Relaxed structures from a DFT study of the etch step (*O)2SiF(OH) + HF(g) → (*O)SiF2(OH) + *OH (HF breaking the Si-O back bond) on amorphous SiO2 with 4.1 OH per nm²

They can include metastable forms and reference structures, such as a clean host or a free molecule. Learned potentials proposed many of the starting structures, and made any amorphous part.

A slab (F2H12O59Si29), relaxed in r2SCAN+rVV10 with the first 34 atoms held:
102
Lattice="12.0481 0 0 -0.1842 12.0409 0 0 0 25" pbc="T T F"
H 6.495 8.504 6
H 1.397 2.37 6.221
H 5.891 4.253 6.189
H 11.44 11.547 6.235
O 0.269 11.591 6.618
O 0.771 2.226 6.933
O 8.161 3.645 7.092
H 10.633 4.226 7.212
Si 6.606 3.958 7.436
Si 6.571 8.685 7.449
Si 0.771 0.764 7.654
O 7.192 10.182 7.744
H 2.94 4.14 7.884
Si 9.444 3.98 8.027
O 5.941 2.668 8.148
O 7.549 7.546 8.092
O 5.076 8.57 8.086
O 2.237 0.405 8.21
O 6.488 5.182 8.481
O 9.145 0.083 8.704
O 11.695 0.874 8.784
O 9.067 5.368 8.81
O 3.884 10.753 8.875
O 9.703 2.679 8.951
Si 7.654 6.183 8.968
Si 7.948 10.878 9.001
Si 3.326 0.06 9.347
Si 10.2 1.178 9.301
Si 4.285 9.267 9.312
O 8.806 9.659 9.647
O 2.968 8.441 9.835
O 6.863 11.426 10.101
O 5.329 9.28 10.562
O 2.308 11.819 10.685
Si 3.012 4.296 9.331
O 3.003 5.891 9.477
O 4.47 1.165 9.66
Si 5.362 2.516 9.665
O 4.383 3.749 9.987
O 1.806 3.586 10.151
O 7.301 6.467 10.513
Si 2.851 7.026 10.583
O 6.532 2.628 10.796
O 10.352 1.092 10.9
Si 9.184 9.478 11.22
O 1.411 6.798 11.303
O 10.67 10.001 11.495
O 11.734 3.279 11.553
O 4.13 7.042 11.592
Si 1.301 3.305 11.668
O 9.001 7.967 11.741
Si 7.093 11.501 11.709
O 9.051 3.175 11.753
Si 10.46 2.357 11.916
Si 4.974 8.406 11.926
O 7.961 0.87 12.042
Si 7.615 2.444 11.989
Si 7.658 7.082 11.954
Si 2.004 0.281 12.137
O 8.158 10.361 12.106
O 1.954 1.914 12.218
O 0.322 11.792 12.345
O 6.409 7.962 12.52
O 1.712 4.565 12.641
O 5.851 11.363 12.735
Si 1.186 6.105 12.756
Si 11.427 10.581 12.797
O 4 9.264 12.883
O 7.971 5.917 13.01
O 0.247 9.32 13.325
O 2.74 11.611 13.264
O 10.744 1.804 13.393
O 11.719 6.092 13.365
O 7.127 2.8 13.496
O 1.94 7.156 13.757
O 10.38 11.213 13.879
Si 3.372 10.29 13.972
F 9.367 4.271 14.408
Si 1.154 8.467 14.36
H 7.967 10.382 14.445
Si 5.941 11.349 14.395
Si 10.329 0.682 14.481
Si 8.545 5.636 14.483
O 8.773 0.989 14.808
Si 7.423 1.886 14.831
O 6.213 0.828 14.936
Si 11.263 6.507 14.883
O 9.675 6.747 14.872
O 2.28 9.49 14.886
O 7.125 10.388 14.909
O 4.547 10.765 14.952
O 0.077 7.794 15.396
O 7.422 5.566 15.613
O 11.241 0.774 15.804
H 7.145 4.67 15.876
O 11.579 5.274 15.942
O 7.438 2.871 16.125
H 11.094 1.554 16.353
H 10.722 4.019 16.436
H 0.303 5.398 16.502
H 8.301 2.954 16.556
F 10.278 3.261 16.832

A slab (F2H12O59Si29), relaxed in r2SCAN+rVV10 with the first 34 atoms held:
102
Lattice="12.0481 0 0 -0.1842 12.0409 0 0 0 25" pbc="T T F"
H 6.495 8.504 6
H 1.397 2.37 6.221
H 5.891 4.253 6.189
H 11.44 11.547 6.235
O 0.269 11.591 6.618
O 0.771 2.226 6.933
O 8.161 3.645 7.092
H 10.633 4.226 7.212
Si 6.606 3.958 7.436
Si 6.571 8.685 7.449
Si 0.771 0.764 7.654
O 7.192 10.182 7.744
H 2.94 4.14 7.884
Si 9.444 3.98 8.027
O 5.941 2.668 8.148
O 7.549 7.546 8.092
O 5.076 8.57 8.086
O 2.237 0.405 8.21
O 6.488 5.182 8.481
O 9.145 0.083 8.704
O 11.695 0.874 8.784
O 9.067 5.368 8.81
O 3.884 10.753 8.875
O 9.703 2.679 8.951
Si 7.654 6.183 8.968
Si 7.948 10.878 9.001
Si 3.326 0.06 9.347
Si 10.2 1.178 9.301
Si 4.285 9.267 9.312
O 8.806 9.659 9.647
O 2.968 8.441 9.835
O 6.863 11.426 10.101
O 5.329 9.28 10.562
O 2.308 11.819 10.685
Si 3.017 4.285 9.326
O 3.016 5.883 9.454
O 4.472 1.163 9.66
Si 5.366 2.514 9.666
O 4.385 3.745 9.99
O 1.808 3.564 10.133
O 7.333 6.417 10.541
Si 2.858 7.016 10.559
O 6.536 2.631 10.794
O 10.355 1.095 10.902
Si 9.182 9.494 11.22
O 1.407 6.785 11.253
O 10.661 10.032 11.498
O 11.752 3.261 11.564
O 4.133 7.026 11.573
O 9.057 3.194 11.729
Si 1.32 3.286 11.656
O 9.018 7.972 11.704
Si 7.09 11.503 11.713
Si 10.456 2.364 11.914
Si 4.97 8.393 11.914
O 7.96 0.874 12.034
Si 7.627 2.452 11.981
Si 7.686 7.088 11.963
Si 1.995 0.268 12.138
O 8.138 10.352 12.103
O 1.972 1.902 12.219
O 0.309 11.802 12.357
O 6.408 7.957 12.505
O 1.755 4.557 12.603
Si 1.188 6.084 12.697
O 5.834 11.375 12.732
Si 11.399 10.601 12.815
O 3.996 9.234 12.884
O 8.042 6.062 13.163
O 11.718 6.03 13.288
O 2.719 11.572 13.259
O 10.67 1.853 13.418
O 0.194 9.327 13.356
O 7.168 2.822 13.489
O 1.913 7.142 13.712
O 10.354 11.247 13.882
Si 3.337 10.248 13.967
Si 1.099 8.427 14.348
Si 5.882 11.393 14.388
Si 10.293 0.707 14.501
Si 8.38 6.501 14.692
O 8.712 0.933 14.815
Si 7.404 1.919 14.843
O 6.174 0.863 14.922
Si 11.426 6.254 14.886
H 7.605 8.716 14.852
O 2.249 9.435 14.874
O 7.08 10.435 14.932
O 4.516 10.744 14.937
O 8.32 8.066 14.963
H 7.958 10.834 14.951
O 9.865 6.045 15.132
O 0.038 7.682 15.352
F 7.386 5.669 15.61
O 11.213 0.796 15.806
O 0.09 5.067 15.778
H 7.349 3.822 16.027
O 7.459 2.871 16.126
H 0.969 5.235 16.127
H 11.153 1.607 16.339
H 11.36 3.902 16.535
F 10.907 3.197 16.992

A slab (F2H12O59Si29), relaxed in r2SCAN+rVV10 with the first 34 atoms held:
102
Lattice="12.0481 0 0 -0.1842 12.0409 0 0 0 25" pbc="T T F"
H 6.495 8.504 6
H 1.397 2.37 6.221
H 5.891 4.253 6.189
H 11.44 11.547 6.235
O 0.269 11.591 6.618
O 0.771 2.226 6.933
O 8.161 3.645 7.092
H 10.633 4.226 7.212
Si 6.606 3.958 7.436
Si 6.571 8.685 7.449
Si 0.771 0.764 7.654
O 7.192 10.182 7.744
H 2.94 4.14 7.884
Si 9.444 3.98 8.027
O 5.941 2.668 8.148
O 7.549 7.546 8.092
O 5.076 8.57 8.086
O 2.237 0.405 8.21
O 6.488 5.182 8.481
O 9.145 0.083 8.704
O 11.695 0.874 8.784
O 9.067 5.368 8.81
O 3.884 10.753 8.875
O 9.703 2.679 8.951
Si 7.654 6.183 8.968
Si 7.948 10.878 9.001
Si 3.326 0.06 9.347
Si 10.2 1.178 9.301
Si 4.285 9.267 9.312
O 8.806 9.659 9.647
O 2.968 8.441 9.835
O 6.863 11.426 10.101
O 5.329 9.28 10.562
O 2.308 11.819 10.685
Si 3.02 4.285 9.326
O 3.015 5.882 9.455
O 4.472 1.164 9.661
Si 5.369 2.513 9.668
O 4.39 3.747 9.99
O 1.814 3.56 10.135
O 7.324 6.41 10.54
Si 2.856 7.016 10.56
O 6.538 2.629 10.798
O 10.362 1.096 10.901
Si 9.179 9.486 11.22
O 1.406 6.781 11.256
O 10.66 10.016 11.505
O 11.754 3.268 11.561
O 4.13 7.029 11.575
O 9.063 3.193 11.731
Si 1.322 3.285 11.656
O 9.015 7.96 11.683
Si 7.094 11.503 11.713
Si 10.462 2.366 11.91
Si 4.97 8.393 11.914
O 7.97 0.873 12.029
Si 7.632 2.45 11.984
Si 7.682 7.082 11.961
Si 1.994 0.262 12.138
O 8.138 10.348 12.103
O 1.962 1.895 12.221
O 0.314 11.781 12.357
O 6.408 7.96 12.5
O 1.76 4.552 12.606
Si 1.196 6.079 12.702
O 5.84 11.387 12.738
Si 11.404 10.581 12.819
O 4.001 9.239 12.887
O 8.033 6.067 13.168
O 11.73 6.022 13.305
O 2.719 11.573 13.261
O 10.69 1.848 13.413
O 0.191 9.307 13.373
O 7.183 2.819 13.494
O 1.927 7.138 13.71
O 10.368 11.241 13.889
Si 3.341 10.25 13.969
Si 1.112 8.414 14.358
Si 5.875 11.418 14.395
Si 10.298 0.702 14.485
Si 8.368 6.589 14.677
O 8.72 0.936 14.8
O 8.414 8.179 14.799
H 7.685 8.822 14.778
O 6.161 0.892 14.927
Si 7.408 1.924 14.851
Si 11.407 6.258 14.893
O 2.256 9.434 14.877
O 4.515 10.758 14.94
O 7.083 10.483 14.957
H 7.944 10.914 15.006
O 9.842 6.097 15.127
O 0.067 7.657 15.372
F 7.347 5.899 15.653
O 11.197 0.802 15.815
O -0.038 5.025 15.809
O 7.415 2.852 16.155
H 0.853 5.08 16.161
H 11.043 1.594 16.347
H 10.976 3.979 16.341
H 8.223 3.31 16.406
F 10.322 3.325 16.613

A slab (F2H12O59Si29), relaxed in r2SCAN+rVV10 with the first 34 atoms held:
102
Lattice="12.0481 0 0 -0.1842 12.0409 0 0 0 25" pbc="T T F"
H 6.495 8.504 6
H 1.397 2.37 6.221
H 5.891 4.253 6.189
H 11.44 11.547 6.235
O 0.269 11.591 6.618
O 0.771 2.226 6.933
O 8.161 3.645 7.092
H 10.633 4.226 7.212
Si 6.606 3.958 7.436
Si 6.571 8.685 7.449
Si 0.771 0.764 7.654
O 7.192 10.182 7.744
H 2.94 4.14 7.884
Si 9.444 3.98 8.027
O 5.941 2.668 8.148
O 7.549 7.546 8.092
O 5.076 8.57 8.086
O 2.237 0.405 8.21
O 6.488 5.182 8.481
O 9.145 0.083 8.704
O 11.695 0.874 8.784
O 9.067 5.368 8.81
O 3.884 10.753 8.875
O 9.703 2.679 8.951
Si 7.654 6.183 8.968
Si 7.948 10.878 9.001
Si 3.326 0.06 9.347
Si 10.2 1.178 9.301
Si 4.285 9.267 9.312
O 8.806 9.659 9.647
O 2.968 8.441 9.835
O 6.863 11.426 10.101
O 5.329 9.28 10.562
O 2.308 11.819 10.685
Si 3.016 4.297 9.329
O 3.023 5.893 9.461
O 4.472 1.162 9.659
Si 5.363 2.514 9.665
O 4.384 3.746 9.988
O 1.806 3.595 10.147
O 7.308 6.462 10.516
Si 2.853 7.021 10.573
O 6.532 2.619 10.797
O 10.348 1.099 10.901
Si 9.181 9.484 11.223
O 1.409 6.786 11.274
O 11.734 3.282 11.545
O 10.654 10.032 11.506
O 4.133 7.035 11.584
Si 1.303 3.315 11.665
O 9.004 7.972 11.744
Si 7.095 11.508 11.704
O 9.042 3.185 11.755
Si 10.454 2.372 11.909
Si 4.973 8.397 11.922
O 7.968 0.869 12.041
Si 7.61 2.443 11.996
Si 7.666 7.078 11.956
Si 1.999 0.288 12.135
O 8.141 10.354 12.114
O 1.959 1.921 12.21
O 0.31 11.82 12.355
O 6.412 7.958 12.518
O 1.707 4.575 12.635
Si 1.172 6.117 12.739
O 5.843 11.371 12.722
Si 11.41 10.612 12.812
O 4.003 9.261 12.878
O 7.987 5.922 13.021
O 11.703 6.122 13.323
O 0.227 9.358 13.344
O 2.736 11.605 13.257
O 10.723 1.841 13.399
O 7.111 2.79 13.498
O 1.927 7.185 13.718
O 10.35 11.251 13.887
Si 3.351 10.274 13.964
Si 1.13 8.468 14.36
H 7.913 10.331 14.363
Si 5.901 11.357 14.37
Si 10.29 0.731 14.48
F 9.298 4.251 14.505
Si 8.565 5.661 14.498
O 8.733 0.985 14.822
O 6.215 0.797 14.949
Si 7.387 1.914 14.868
Si 11.307 6.465 14.892
O 9.706 6.744 14.881
O 2.264 9.49 14.883
O 7.085 10.324 14.861
O 4.535 10.744 14.944
O 0.064 7.798 15.387
H 6.649 8.885 15.378
O 7.408 5.549 15.611
H 11.391 4.393 15.747
F 6.327 8.03 15.674
O 11.245 0.989 15.758
H 6.897 6.359 15.782
O 11.745 5.275 15.887
H 7.223 3.792 16.102
O 7.348 2.833 16.171
H 11.101 0.501 16.57

A slab (F2H12O59Si29), relaxed in r2SCAN+rVV10 with the first 34 atoms held:
102
Lattice="12.0481 0 0 -0.1842 12.0409 0 0 0 25" pbc="T T F"
H 6.495 8.504 6
H 1.397 2.37 6.221
H 5.891 4.253 6.189
H 11.44 11.547 6.235
O 0.269 11.591 6.618
O 0.771 2.226 6.933
O 8.161 3.645 7.092
H 10.633 4.226 7.212
Si 6.606 3.958 7.436
Si 6.571 8.685 7.449
Si 0.771 0.764 7.654
O 7.192 10.182 7.744
H 2.94 4.14 7.884
Si 9.444 3.98 8.027
O 5.941 2.668 8.148
O 7.549 7.546 8.092
O 5.076 8.57 8.086
O 2.237 0.405 8.21
O 6.488 5.182 8.481
O 9.145 0.083 8.704
O 11.695 0.874 8.784
O 9.067 5.368 8.81
O 3.884 10.753 8.875
O 9.703 2.679 8.951
Si 7.654 6.183 8.968
Si 7.948 10.878 9.001
Si 3.326 0.06 9.347
Si 10.2 1.178 9.301
Si 4.285 9.267 9.312
O 8.806 9.659 9.647
O 2.968 8.441 9.835
O 6.863 11.426 10.101
O 5.329 9.28 10.562
O 2.308 11.819 10.685
Si 3.011 4.301 9.333
O 3.004 5.895 9.483
O 4.471 1.165 9.659
Si 5.36 2.517 9.664
O 4.383 3.75 9.986
O 1.804 3.595 10.155
O 7.277 6.487 10.492
Si 2.834 7.03 10.589
O 6.535 2.631 10.794
O 10.348 1.114 10.902
Si 9.175 9.468 11.226
O 1.385 6.799 11.291
O 11.721 3.306 11.541
O 10.661 9.98 11.522
O 4.112 7.05 11.602
Si 1.292 3.324 11.671
O 8.981 7.952 11.745
Si 7.099 11.511 11.71
O 9.046 3.224 11.773
Si 10.459 2.379 11.912
Si 7.639 7.065 11.944
Si 4.971 8.404 11.931
O 7.994 0.879 12.018
Si 7.613 2.441 11.989
Si 1.992 0.285 12.135
O 8.143 10.353 12.102
O 1.927 1.92 12.211
O 0.312 11.787 12.343
O 6.396 7.92 12.543
O 1.68 4.587 12.643
H 8.529 5.14 12.67
O 5.861 11.419 12.741
Si 1.158 6.133 12.763
Si 11.416 10.582 12.819
O 4.027 9.291 12.886
O 7.904 5.822 12.956
O 2.739 11.626 13.258
O 10.718 1.851 13.401
O 11.695 6.145 13.397
O 0.227 9.34 13.392
O 7.156 2.822 13.492
O 1.949 7.191 13.72
O 10.352 11.244 13.869
Si 3.388 10.315 13.972
Si 1.178 8.479 14.39
Si 5.952 11.392 14.406
Si 10.31 0.709 14.477
H 7.424 5.637 14.603
H 8.008 10.485 14.565
O 8.762 1.005 14.818
Si 7.425 1.943 14.867
O 2.31 9.509 14.885
O 7.115 10.399 14.907
O 4.556 10.805 14.949
O 6.229 0.864 14.957
Si 11.347 6.486 14.968
O 9.782 6.865 15.121
O 0.173 7.783 15.46
O 7.46 5.632 15.584
O 11.267 0.774 15.773
O 11.714 5.151 15.809
H 7.373 3.883 16.003
O 7.494 2.925 16.124
Si 8.607 6.589 16.19
H 11.257 1.562 16.318
F 8.027 7.958 16.676
H 11.571 5.165 16.758
F 9.219 5.872 17.457

A slab (F2H12O59Si29), relaxed in r2SCAN+rVV10 with the first 34 atoms held:
102
Lattice="12.0481 0 0 -0.1842 12.0409 0 0 0 25" pbc="T T F"
H 6.495 8.504 6
H 1.397 2.37 6.221
H 5.891 4.253 6.189
H 11.44 11.547 6.235
O 0.269 11.591 6.618
O 0.771 2.226 6.933
O 8.161 3.645 7.092
H 10.633 4.226 7.212
Si 6.606 3.958 7.436
Si 6.571 8.685 7.449
Si 0.771 0.764 7.654
O 7.192 10.182 7.744
H 2.94 4.14 7.884
Si 9.444 3.98 8.027
O 5.941 2.668 8.148
O 7.549 7.546 8.092
O 5.076 8.57 8.086
O 2.237 0.405 8.21
O 6.488 5.182 8.481
O 9.145 0.083 8.704
O 11.695 0.874 8.784
O 9.067 5.368 8.81
O 3.884 10.753 8.875
O 9.703 2.679 8.951
Si 7.654 6.183 8.968
Si 7.948 10.878 9.001
Si 3.326 0.06 9.347
Si 10.2 1.178 9.301
Si 4.285 9.267 9.312
O 8.806 9.659 9.647
O 2.968 8.441 9.835
O 6.863 11.426 10.101
O 5.329 9.28 10.562
O 2.308 11.819 10.685
Si 3.012 4.293 9.331
O 3.001 5.888 9.476
O 4.472 1.164 9.659
Si 5.363 2.515 9.664
O 4.384 3.748 9.989
O 1.805 3.575 10.141
O 7.275 6.486 10.493
Si 2.838 7.025 10.579
O 6.543 2.629 10.785
O 10.338 1.112 10.904
Si 9.172 9.474 11.226
O 1.385 6.796 11.277
O 11.731 3.294 11.547
O 10.651 10 11.528
O 4.117 7.039 11.59
Si 1.302 3.307 11.662
O 8.992 7.951 11.733
Si 7.09 11.503 11.718
O 9.048 3.215 11.784
Si 10.463 2.37 11.923
Si 7.652 7.067 11.94
Si 4.972 8.395 11.924
Si 7.607 2.444 11.994
Si 1.988 0.274 12.136
O 7.965 0.877 12.051
O 8.122 10.334 12.098
O 1.937 1.91 12.212
O 0.31 11.781 12.347
O 6.399 7.914 12.543
O 1.722 4.577 12.616
H 8.554 5.139 12.647
Si 1.169 6.111 12.739
O 5.841 11.384 12.738
Si 11.387 10.602 12.837
O 4.023 9.262 12.892
O 7.951 5.832 12.953
O 2.733 11.604 13.254
O 10.725 1.845 13.41
O 11.722 6.073 13.399
O 0.177 9.344 13.421
O 7.124 2.87 13.479
O 1.932 7.184 13.711
O 10.331 11.278 13.873
Si 3.374 10.293 13.969
Si 1.139 8.466 14.383
Si 5.931 11.424 14.403
Si 10.264 0.728 14.5
H 7.228 5.511 14.593
H 7.437 9.748 14.689
O 8.747 1.14 14.847
O 6.183 0.902 14.921
Si 7.37 1.998 14.867
F 8.237 8.067 14.924
O 2.289 9.485 14.876
O 4.546 10.791 14.941
Si 11.534 6.286 15.029
O 7.214 10.643 14.959
O 9.964 6.226 15.345
O 7.345 5.68 15.547
O 0.151 7.728 15.452
O 11.209 0.778 15.808
O 0.169 5.068 15.845
Si 8.524 6.758 15.776
H 7.278 3.929 16.042
O 7.333 2.965 16.137
H 1.054 5.181 16.194
H 11.103 1.51 16.418
F 8.512 7.161 17.286

A slab (F2H12O59Si29), relaxed in r2SCAN+rVV10 with the first 34 atoms held:
102
Lattice="12.0481 0 0 -0.1842 12.0409 0 0 0 25" pbc="T T F"
H 6.495 8.504 6
H 1.397 2.37 6.221
H 5.891 4.253 6.189
H 11.44 11.547 6.235
O 0.269 11.591 6.618
O 0.771 2.226 6.933
O 8.161 3.645 7.092
H 10.633 4.226 7.212
Si 6.606 3.958 7.436
Si 6.571 8.685 7.449
Si 0.771 0.764 7.654
O 7.192 10.182 7.744
H 2.94 4.14 7.884
Si 9.444 3.98 8.027
O 5.941 2.668 8.148
O 7.549 7.546 8.092
O 5.076 8.57 8.086
O 2.237 0.405 8.21
O 6.488 5.182 8.481
O 9.145 0.083 8.704
O 11.695 0.874 8.784
O 9.067 5.368 8.81
O 3.884 10.753 8.875
O 9.703 2.679 8.951
Si 7.654 6.183 8.968
Si 7.948 10.878 9.001
Si 3.326 0.06 9.347
Si 10.2 1.178 9.301
Si 4.285 9.267 9.312
O 8.806 9.659 9.647
O 2.968 8.441 9.835
O 6.863 11.426 10.101
O 5.329 9.28 10.562
O 2.308 11.819 10.685
Si 3.013 4.291 9.331
O 3 5.886 9.478
O 4.471 1.164 9.659
Si 5.363 2.514 9.663
O 4.386 3.748 9.989
O 1.806 3.571 10.14
O 7.273 6.484 10.493
Si 2.837 7.026 10.579
O 6.545 2.624 10.784
O 10.34 1.113 10.903
Si 9.171 9.472 11.226
O 1.384 6.798 11.277
O 11.73 3.297 11.545
O 10.648 9.999 11.532
O 4.116 7.041 11.591
Si 1.302 3.308 11.661
O 8.992 7.948 11.729
Si 7.091 11.503 11.718
O 9.047 3.215 11.784
Si 10.464 2.372 11.922
Si 7.653 7.065 11.939
Si 4.973 8.396 11.925
O 7.972 0.874 12.049
Si 7.608 2.44 11.993
Si 1.987 0.274 12.135
O 8.117 10.328 12.099
O 1.934 1.91 12.214
O 0.31 11.779 12.348
O 6.4 7.912 12.543
O 1.724 4.579 12.613
H 8.547 5.129 12.641
Si 1.17 6.112 12.739
O 5.842 11.393 12.74
Si 11.384 10.603 12.84
O 4.028 9.265 12.894
O 7.953 5.829 12.951
O 2.733 11.605 13.253
O 10.728 1.849 13.408
O 11.723 6.072 13.401
O 0.172 9.345 13.429
O 7.12 2.863 13.475
O 1.931 7.187 13.709
O 10.328 11.282 13.873
Si 3.376 10.295 13.97
Si 1.14 8.467 14.385
Si 5.933 11.425 14.405
Si 10.269 0.733 14.501
H 7.23 5.553 14.596
H 7.464 9.762 14.621
O 6.192 0.9 14.935
O 8.752 1.145 14.852
Si 7.373 2.001 14.867
F 8.318 8.081 14.864
O 2.29 9.486 14.876
O 4.544 10.799 14.942
Si 11.55 6.28 15.033
O 7.211 10.627 14.953
O 9.984 6.201 15.369
O 7.348 5.736 15.548
O 0.157 7.726 15.458
O 11.22 0.783 15.804
O 0.218 5.064 15.824
Si 8.552 6.79 15.759
H 7.281 3.944 16.029
O 7.337 2.982 16.129
H 1.06 5.221 16.254
H 11.133 1.528 16.402
F 8.533 7.24 17.256
